Relaxed surfaces of Fe4GeTe (P-62m)

Miller indices refer to the conventional cell with roughly a = 9.2 Å, c = 4.2 Å. A slab's termination, or an adsorbate's site, needn't be the most stable one. Unless it was free, the lattice is the bulk crystal's, which may come from another functional.

A (10-10) slab (48 Fe, 12 Ge and 12 Te atoms, net moment 122.7 μB), relaxed in r2SCAN:
72
Lattice="4.1681 0 0 0 18.2641 0 0 0 30.0772" pbc="T T F"
Te 2.084 12.296 6.964
Ge 0 5.462 7.21
Fe 2.084 5.269 8.454
Fe 0 12.786 8.519
Fe 2.084 14.236 8.658
Fe 0 3.994 9.086
Te 2.084 16.882 9.145
Te 2.084 7.925 9.222
Fe 0 15.186 9.646
Fe 0 6.295 9.675
Fe 2.084 12.151 9.824
Ge 0 1.726 9.959
Ge 0 10.779 9.978
Fe 2.084 3.094 10.051
Fe 2.084 5.33 10.865
Fe 0 13.153 10.922
Fe 0 17.628 10.909
Fe 0 8.543 11.041
Fe 2.084 14.58 11.003
Fe 2.084 0.808 11.11
Fe 2.084 9.975 11.256
Fe 0 3.918 11.408
Ge 0 6.221 12.149
Fe 2.084 7.675 12.129
Ge 0 15.388 12.127
Fe 2.084 16.899 12.204
Fe 0 1.196 12.501
Fe 0 10.587 12.565
Te 2.084 12.395 12.749
Te 2.084 3.175 12.887
Fe 0 8.313 13.477
Fe 0 17.297 13.621
Fe 2.084 0.508 13.746
Fe 2.084 9.713 13.72
Ge 0 1.085 15.039
Te 2.084 7.191 15.039
Ge 0 10.354 15.039
Te 2.084 16.193 15.039
Fe 2.084 0.508 16.331
Fe 2.084 9.713 16.357
Fe 0 17.297 16.457
Fe 0 8.313 16.601
Te 2.084 3.175 17.19
Te 2.084 12.395 17.328
Fe 0 10.587 17.512
Fe 0 1.196 17.576
Ge 0 6.221 17.928
Fe 2.084 7.675 17.948
Fe 2.084 16.899 17.873
Ge 0 15.388 17.95
Fe 0 3.918 18.669
Fe 2.084 9.975 18.821
Fe 2.084 0.808 18.967
Fe 0 8.543 19.036
Fe 2.084 14.58 19.074
Fe 2.084 5.33 19.212
Fe 0 13.153 19.156
Fe 0 17.628 19.168
Fe 2.084 3.094 20.026
Ge 0 1.726 20.118
Ge 0 10.779 20.099
Fe 2.084 12.151 20.253
Fe 0 6.295 20.402
Fe 0 15.186 20.431
Te 2.084 7.925 20.855
Te 2.084 16.882 20.932
Fe 0 3.994 20.992
Fe 2.084 14.236 21.419
Fe 2.084 5.269 21.623
Fe 0 12.786 21.559
Ge 0 5.462 22.867
Te 2.084 12.296 23.113

A (11-21) slab (48 Fe, 12 Ge and 12 Te atoms, net moment 125.7 μB), relaxed in r2SCAN with the first 26 atoms held:
72
Lattice="10.0383 0 0 -2.4231 9.7415 0 0 0 27.3426" pbc="T T F"
Fe 6.317 1.653 11.56
Fe 0.08 6.53 11.56
Fe 8.048 7.894 11.742
Fe 5.718 9.716 11.742
Fe 7.95 3.513 12.127
Fe 1.49 8.563 12.127
Fe 1.81 0.202 12.316
Fe -0.241 1.805 12.316
Ge 8.243 5.829 13.118
Ge 3.667 9.406 13.118
Fe 3.987 1.074 13.287
Fe 0.08 4.128 13.287
Ge 1.936 2.477 13.431
Te 5.495 3.417 13.575
Te 1.99 6.158 13.575
Fe 7.694 1.545 13.685
Fe -0.358 7.84 13.685
Te 7.226 9.244 14.056
Fe 8.048 3.867 14.638
Fe 1.81 8.744 14.638
Fe 2.164 0.366 14.821
Fe -0.167 2.188 14.821
Fe 5.644 1.035 15.205
Fe -0.358 5.727 15.205
Fe 3.54 2.416 15.395
Fe 1.49 4.019 15.395
Te 8.06 1.767 7.34
Ge 5.849 7.483 7.302
Te -0.231 8.248 7.34
Fe 7.971 6.224 7.498
Fe 4.116 9.237 7.498
Fe 8.287 4.045 8.635
Fe 1.925 9.018 8.635
Fe 6.158 5.754 8.992
Fe 4.097 7.364 8.992
Fe 6.148 1.267 9.133
Fe -0.255 6.272 9.133
Fe 7.68 7.761 9.262
Fe 5.677 9.326 9.262
Ge 6.376 3.623 10.062
Ge 1.977 7.062 10.062
Fe 8.351 1.895 10.184
Fe -0.176 8.561 10.184
Ge 0.216 0.276 10.348
Te 3.743 1.198 10.441
Te 0.259 3.921 10.441
Fe 7.947 5.649 10.568
Fe 3.563 9.075 10.568
Te 5.446 6.967 11.215
Fe 5.784 3.392 16.212
Fe 1.895 6.431 16.212
Ge 7.833 1.881 16.255
Ge -0.066 8.055 16.255
Ge 3.665 4.688 16.461
Fe 3.763 0.352 16.755
Fe -0.567 3.736 16.755
Te 7.356 5.585 16.828
Te 3.644 8.487 16.828
Te 1.335 1.707 17.201
Fe 5.809 1.479 17.645
Fe 0.033 5.995 17.645
Fe 3.731 2.661 17.999
Fe 1.682 4.263 17.999
Fe 7.439 3.263 18.3
Fe 5.363 4.484 18.301
Fe 3.057 6.286 18.301
Fe 1.371 8.006 18.3
Ge 4.221 0.423 19.291
Ge -0.608 4.198 19.291
Fe 5.304 2.54 19.771
Fe 1.184 5.76 19.771
Te 3.607 4.614 20.305

A (0001) slab (36 Fe, 9 Ge and 9 Te atoms, net moment 93 μB), relaxed in r2SCAN with the first 18 atoms held:
54
Lattice="9.1321 0 0 -4.566 7.9086 0 0 0 24.6803" pbc="T T F"
Ge 3.354 0 11.298
Fe 5.415 1.479 11.298
Fe 3.139 2.48 11.298
Ge -1.677 2.904 11.298
Fe 5.144 3.95 11.298
Fe 0.578 3.959 11.298
Ge 2.889 5.004 11.298
Fe -1.427 5.429 11.298
Fe 0.849 6.43 11.298
Te 6.563 0 13.382
Fe 3.983 1.301 13.382
Te 1.284 2.225 13.382
Fe 6.014 2.799 13.382
Fe 3.701 3.809 13.382
Fe -0.865 4.1 13.382
Fe 1.448 5.11 13.382
Te -3.282 5.684 13.382
Fe -0.583 6.607 13.382
Ge 3.576 0 6.882
Ge -1.788 3.097 6.882
Ge 2.778 4.812 6.882
Fe 5.496 1.515 7.263
Fe 3.13 2.391 7.263
Fe 0.506 3.906 7.263
Fe 5.072 4.002 7.263
Fe -1.436 5.517 7.263
Fe 0.93 6.394 7.263
Te 6.645 0 9.134
Te 1.244 2.154 9.134
Te -3.322 5.755 9.134
Fe 4.033 1.277 9.235
Fe 6.009 2.855 9.235
Fe 3.655 3.777 9.235
Fe -0.911 4.132 9.235
Fe 1.443 5.054 9.235
Fe -0.533 6.631 9.235
Ge 3.211 0 15.42
Ge -1.606 2.781 15.42
Ge 2.96 5.128 15.42
Fe 5.372 1.391 15.461
Fe 3.085 2.561 15.461
Fe 0.676 3.952 15.461
Fe 5.242 3.957 15.461
Fe -1.482 5.348 15.461
Fe 0.806 6.518 15.461
Fe 3.812 1.391 17.403
Fe 6.022 2.606 17.403
Fe 3.864 3.912 17.403
Fe -0.702 3.997 17.403
Fe 1.456 5.303 17.403
Fe -0.754 6.518 17.403
Te 5.949 0 18.122
Te 1.591 2.756 18.122
Te -2.975 5.152 18.122

A (20-21) slab (48 Fe, 12 Ge and 12 Te atoms, net moment 127.9 μB), relaxed in r2SCAN with the first 28 atoms held:
72
Lattice="9.1321 0 0 4.566 11.4908 0 0 0 25.7317" pbc="T T F"
Fe 3.139 1.317 10.725
Fe 5.415 7.066 10.722
Ge 7.455 1.025 11.033
Fe 6.014 9.486 11.199
Fe 3.983 3.64 11.304
Te 10.417 9.091 11.615
Fe 0.578 0.299 11.798
Fe 5.144 0.305 11.791
Ge 3.354 6.048 11.795
Te 1.284 3.005 11.974
Fe 3.983 8.455 12.285
Fe 6.014 2.61 12.391
Ge 7.455 11.07 12.556
Fe 5.415 5.03 12.867
Fe 12.271 10.778 12.864
Fe 3.701 1.914 13.123
Te 6.563 7.56 13.229
Fe 8.267 1.714 13.335
Fe 3.139 4.341 13.594
Fe 5.415 10.089 13.59
Ge 7.455 4.049 13.902
Fe 1.448 1.019 14.067
Fe 3.983 6.664 14.173
Te 5.851 0.624 14.484
Fe 5.144 3.329 14.66
Fe 9.71 3.323 14.667
Ge 12.486 9.072 14.663
Te 10.417 6.028 14.843
Te 6.068 1.455 7.248
Fe 8.375 7.612 7.486
Fe 9.662 10.306 7.493
Fe 3.705 7.23 7.75
Fe 7.396 9.672 8.042
Fe 5.362 3.843 8.187
Ge 12.01 9.509 8.177
Te 10.512 6.088 8.273
Fe 5.992 6.483 8.357
Fe 3.867 0.676 8.494
Ge 3.24 3.097 8.938
Fe 5.167 8.756 8.943
Te 5.806 11.49 9.04
Fe 9.826 8.558 9.082
Fe 3.934 5.435 9.416
Fe 10.659 11.175 9.5
Ge 7.511 7.97 9.766
Fe 5.436 2.029 9.946
Fe 12.175 7.724 10.013
Fe 8.383 10.379 10.189
Te 6.639 4.538 10.353
Fe 12.853 10.169 10.485
Fe 13.052 11.455 15.128
Fe 5.998 5.592 15.273
Ge 2.856 2.631 15.544
Fe 5.551 8.134 15.681
Fe 7.399 2.36 15.837
Fe 3.667 4.945 15.974
Fe 8.294 4.662 16.167
Fe 9.746 1.75 16.35
Fe 2.973 7.352 16.317
Te 6.306 10.671 16.26
Fe 3.977 9.539 17.003
Ge 7.308 6.799 17.074
Fe 10.506 4.074 17.191
Ge 7.932 0.428 17.522
Fe 5.879 4.565 17.489
Fe 9.946 6.406 17.465
Fe 4.893 6.899 17.59
Fe 8.168 2.739 18.036
Ge 3.188 5.269 18.405
Fe 8.233 5.075 18.532
Te 11.693 8.119 18.763
Te 6.595 3.645 19.872

A (21-31) slab (60 Fe, 15 Ge and 15 Te atoms, net moment 157.1 μB), relaxed in r2SCAN with the first 45 atoms held:
90
Lattice="10.0383 0 0 -0.6924 12.3454 0 0 0 28.3038" pbc="T T F"
Ge 6.512 4.754 11.401
Fe 7.95 6.843 11.449
Te 5.495 8.295 11.457
Fe 5.718 11.087 11.528
Fe 8.067 0.657 11.628
Te 0.259 5.186 11.762
Fe 8.387 3.149 11.988
Fe 8.048 9.323 11.983
Fe -0.614 11.45 12.027
Fe 0.08 7.956 12.146
Fe 1.49 10.066 12.188
Te 3.765 2.533 12.445
Ge 0.205 1.586 12.54
Fe 2.256 0.191 12.75
Ge 3.667 11.13 12.938
Fe 5.963 0.747 13.018
Fe 6.317 3.234 13.362
Fe 7.95 5.176 13.447
Ge 8.243 7.666 13.83
Fe -0.358 9.754 13.878
Te 7.226 11.206 13.887
Fe 8.141 1.653 13.958
Fe 9.798 3.569 14.057
Te 1.99 8.098 14.191
Fe 0.08 6.061 14.417
Fe -0.26 12.234 14.412
Fe 1.81 2.017 14.456
Fe 3.913 0.632 14.617
Fe 1.81 10.867 14.575
Te 5.495 5.444 14.874
Ge 1.936 4.497 14.969
Fe 3.987 3.103 15.179
Ge 6.09 1.696 15.367
Fe 7.694 3.659 15.447
Fe 8.048 6.145 15.791
Fe -0.358 8.087 15.876
Fe 2.066 0.321 16.307
Te 9.649 1.773 16.316
Ge -0.065 10.577 16.259
Fe -0.167 4.564 16.387
Fe 1.49 6.48 16.486
Te 3.72 11.01 16.62
Fe 2.164 2.8 16.841
Fe 1.81 8.973 16.846
Fe 3.54 4.928 16.886
Te -0.176 8.582 7.605
Fe 4.041 9.585 7.609
Ge 5.861 7.891 7.724
Fe 8.009 6.693 8.147
Fe 1.909 9.686 8.721
Ge 4.933 1.861 8.828
Fe 3.77 11.78 8.759
Fe 6.266 3.96 9.063
Te 8.398 2.335 9.238
Fe 5.657 10.03 9.279
Fe 4.022 8.063 9.352
Fe 6.237 6.408 9.636
Fe 7.722 8.559 9.578
Fe 6.609 0.206 9.688
Fe 8.402 4.908 9.861
Fe -0.258 7.155 9.87
Te 1.303 11.991 9.926
Ge 7.82 11.028 10.052
Fe -0.163 9.613 10.297
Fe 3.543 10.178 10.548
Ge 1.969 8.118 10.583
Fe 4.459 0.42 10.963
Fe 6.202 2.293 11.009
Fe 4.255 1.452 17.011
Fe 5.627 3.499 17.007
Ge 3.66 7.417 17.318
Fe 5.739 6.096 17.412
Te 7.286 8.396 17.469
Ge 7.802 4.579 17.827
Fe 9.465 6.56 17.846
Fe -0.125 9.031 18.191
Fe 1.442 11.038 18.236
Ge 2.401 1.03 18.743
Fe 3.559 3.182 18.711
Te 1.306 4.642 18.846
Fe 3.143 9.395 18.783
Fe 1.607 7.38 18.912
Fe 5.71 4.57 19.195
Fe 5.31 7.599 19.217
Te 5.754 1.935 19.301
Fe 3.646 5.856 19.281
Fe 7.424 6.44 19.333
Ge 9.379 7.624 20.192
Fe 1.159 9.256 20.237
Te 3.448 7.985 21.038

A (10-11) slab (36 Fe, 9 Ge and 9 Te atoms, net moment 94.3 μB), relaxed in r2SCAN with the first 22 atoms held:
54
Lattice="9.1321 0 0 4.566 8.9397 0 0 0 25.8695" pbc="T T F"
Fe 5.415 0.635 10.817
Te 10.417 4.883 10.934
Fe 7.705 8.689 11.284
Fe 3.983 4.066 11.365
Ge 12.021 8.314 11.482
Te 6.563 2.915 11.972
Fe 5.144 7.381 11.974
Fe 9.71 7.389 11.969
Ge 7.455 6.456 12.461
Fe 3.983 1.764 12.578
Fe 3.139 6.081 12.659
Te 1.284 0.947 13.009
Fe 5.415 5.195 13.126
Fe 6.014 0.439 13.276
Fe 8.267 8.485 13.747
Ge 3.354 3.887 13.815
Fe 12.834 8.228 13.883
Fe 6.014 7.334 14.354
Fe 5.415 2.578 14.505
Te 10.417 6.827 14.622
Fe 3.139 1.693 14.971
Fe 3.983 6.01 15.052
Fe 10.098 7.456 7.241
Ge 11.975 5.99 7.602
Fe 7.824 6.721 7.86
Te 6.322 0.865 8.1
Fe 5.069 5.3 8.418
Fe 9.703 5.33 8.423
Ge 7.422 4.432 8.543
Fe 8.592 8.758 8.978
Fe 3.04 4.159 9.148
Te 5.864 7.883 9.144
Fe 5.563 3.083 9.417
Fe 10.559 7.38 9.57
Ge 3.366 1.963 10.059
Fe 3.688 6.281 10.216
Fe 8.249 6.482 10.153
Fe 6.001 5.351 10.644
Ge 7.513 1.358 15.102
Fe 0.711 0.591 15.573
Fe 5.203 0.356 15.662
Te 6.367 4.907 15.847
Fe 3.886 3.707 16.249
Ge 7.484 8.347 16.188
Fe 12.05 8.075 16.344
Fe 5.213 7.387 16.666
Fe 6.036 2.434 16.799
Te 1.532 2.735 17.253
Fe 8.443 1.109 17.428
Fe 3.882 1.429 17.364
Ge 3.522 5.785 17.527
Fe 1.443 0.232 18.001
Te 6.134 0.522 18.618
Fe 12.937 7.926 18.597

A (11-20) slab (36 Fe, 9 Ge and 9 Te atoms, net moment 91.7 μB), relaxed in r2SCAN with the first 18 atoms held:
54
Lattice="4.1681 0 0 0 15.8172 0 0 0 27.0659" pbc="T T F"
Ge 0 5.004 11.696
Ge 0 10.813 11.696
Fe 0 2.48 11.946
Fe 0 13.337 11.946
Ge 0 0 12.16
Fe 2.084 3.809 12.508
Fe 2.084 12.008 12.508
Fe 2.084 1.301 12.79
Fe 2.084 14.516 12.79
Fe 0 3.95 13.951
Fe 0 11.867 13.951
Fe 0 1.479 14.221
Fe 0 14.338 14.221
Te 2.084 5.684 14.657
Te 2.084 10.133 14.657
Fe 2.084 2.799 14.821
Fe 2.084 13.019 14.821
Te 2.084 0 15.37
Ge 0 3.239 7.006
Ge 0 12.578 7.006
Ge 0 7.909 7.614
Fe 0 5.458 7.878
Fe 0 10.359 7.878
Fe 2.084 4.005 7.996
Fe 2.084 11.812 7.996
Fe 2.084 6.662 8.353
Fe 2.084 9.155 8.353
Fe 0 3.758 9.547
Fe 0 12.059 9.547
Fe 0 6.611 9.901
Fe 0 9.206 9.901
Te 2.084 2.133 10.045
Te 2.084 13.684 10.045
Fe 2.084 5.105 10.159
Fe 2.084 10.712 10.159
Te 2.084 7.909 11.01
Ge 0 2.906 16.305
Ge 0 12.911 16.305
Fe 0 5.459 16.467
Fe 0 10.358 16.467
Ge 0 7.909 16.693
Fe 2.084 4.036 17.125
Fe 2.084 11.781 17.125
Fe 2.084 6.546 17.365
Fe 2.084 9.271 17.365
Fe 0 4.162 18.482
Fe 0 11.655 18.482
Fe 0 6.621 18.839
Fe 0 9.196 18.839
Fe 2.084 5.346 19.411
Fe 2.084 10.471 19.411
Te 2.084 2.825 19.634
Te 2.084 12.992 19.634
Te 2.084 7.909 20.22
